Relaxed structures: P4/nmm PaAs2(001) on F-43m GaP(100)

2 cells of PaAs2(001) on 2 of GaP(100), with [1-10] along [001]; the film is strained by −3.9% and −3.9% in the plane and +3.5% along its normal. The learned potential PET-MAD placed the film on the substrate, for up to three pairs of terminations. DFT then relaxed up to 6 Å on each side of the interface, with the rest of the substrate held and the rest of the film rigid, and the same atoms of each slab alone.

The interface (16 As, 14 Ga, 14 P and 8 Pa atoms), relaxed in r2SCAN+rVV10:
52
Lattice="3.8427 3.8427 0 -3.8427 3.8427 0 0 0 48" pbc="T T F"
Ga 1.922 1.923 7.211
P -1.916 3.591 7.342
P 1.925 4.096 7.342
Ga -3.838 3.842 8.789
Ga 0.003 3.841 8.79
P 0.007 1.92 10.174
P -0.002 5.763 10.172
Ga -1.92 1.922 11.521
Ga -1.917 5.763 11.528
P -1.921 3.843 12.882
P 1.921 3.843 12.882
Ga 0 0 14.24
Ga 0 3.843 14.24
P 0 1.921 15.599
P 0 5.764 15.599
Ga -1.921 1.921 16.958
Ga 1.921 1.921 16.958
P -1.921 3.843 18.316
P 1.921 3.843 18.316
Ga 0.001 0.001 19.684
Ga 0 3.84 19.663
P 0 1.936 21.033
P 0.001 5.747 21.031
Ga -1.921 1.922 22.407
Ga -1.921 5.764 22.406
P -2.176 3.843 23.793
P 2.177 3.843 23.791
Ga 0.001 3.842 24.346
As 0 1.909 26.108
As 0 5.775 26.108
Pa -1.923 3.842 26.914
Pa 1.923 3.842 26.915
As 0 0 29.234
As -1.922 1.921 29.234
As 1.921 1.921 29.234
As 0 3.843 29.235
Pa -0.001 1.921 31.547
Pa 0 5.764 31.547
As -1.92 3.843 32.325
As 1.922 3.843 32.325
As 0.003 1.922 34.53
As 0.003 5.764 34.53
Pa -1.919 3.842 35.308
Pa 1.924 3.842 35.308
As 0.001 3.838 37.631
As -1.926 5.757 37.629
As 1.917 5.757 37.629
As 0.001 7.68 37.631
Pa -0.003 1.926 39.955
Pa -0.003 5.768 39.955
As -1.925 3.845 40.798
As 1.917 3.845 40.798

The strained slab of P4/nmm PaAs2(001) alone (16 As and 8 Pa atoms), relaxed in r2SCAN+rVV10:
24
Lattice="3.8427 3.8427 0 -3.8427 3.8427 0 0 0 28" pbc="T T F"
As 0.006 1.921 6.631
As 0.006 5.764 6.631
Pa -1.915 3.843 7.525
Pa 1.928 3.843 7.525
As -1.915 1.92 9.805
As -3.837 3.843 9.805
As 0.006 3.843 9.805
As -1.915 5.763 9.805
Pa 0.006 1.921 12.119
Pa 0.006 5.764 12.119
As -1.914 3.843 12.898
As 1.929 3.843 12.898
As 0.009 1.922 15.102
As 0.009 5.765 15.102
Pa -1.912 3.843 15.88
Pa 1.931 3.843 15.88
As -3.835 3.838 18.204
As 0.007 3.838 18.204
As -1.92 5.757 18.201
As 1.923 5.757 18.201
Pa 0.003 1.926 20.528
Pa 0.003 5.769 20.528
As -1.919 3.845 21.37
As 1.924 3.845 21.37

The interface (16 As, 14 Ga, 14 P and 8 Pa atoms), relaxed in r2SCAN+rVV10:
52
Lattice="3.8427 3.8427 0 -3.8427 3.8427 0 0 0 50.4" pbc="T T F"
P -1.919 3.831 7.57
Ga -3.376 3.841 9.263
Ga -0.467 3.842 9.267
P 0.002 1.92 10.545
P 0 5.765 10.545
Ga 1.923 1.947 11.925
Ga 1.922 5.737 11.923
P -1.922 3.842 13.267
P 1.921 3.842 13.294
Ga 0 0 14.633
Ga 0 3.843 14.633
P 0 1.921 15.992
P 0 5.764 15.992
Ga -1.921 1.921 17.351
Ga 1.921 1.921 17.351
P -1.921 3.843 18.709
P 1.921 3.843 18.709
Ga 0 0 20.068
Ga 0 3.843 20.068
P 0 1.921 21.408
P 0 5.764 21.452
Ga -1.886 1.921 22.79
Ga 1.886 1.921 22.79
P -1.921 3.842 24.154
P 1.921 3.843 24.154
Ga 0 3.869 25.493
Ga 0 7.658 25.493
P 0.001 1.921 26.679
As 0.001 4.117 28.081
As 0.001 7.41 28.08
Pa -1.804 1.92 28.953
Pa 1.806 1.92 28.953
As -1.921 3.843 31.235
As 1.924 3.842 31.235
As 0.002 5.763 31.217
As 0.001 1.922 31.26
Pa -3.842 3.842 33.547
Pa 0.001 3.842 33.547
As -1.919 1.921 34.325
As -1.919 5.764 34.325
As -3.839 3.843 36.529
As 0.004 3.843 36.529
Pa -1.917 1.921 37.308
Pa -1.917 5.763 37.308
As 0.002 1.916 39.631
As -1.925 3.835 39.629
As 1.918 3.835 39.629
As 0.002 5.759 39.631
Pa -0.002 0.004 41.955
Pa -0.002 3.847 41.955
As 1.919 1.923 42.798
As 1.919 5.766 42.798
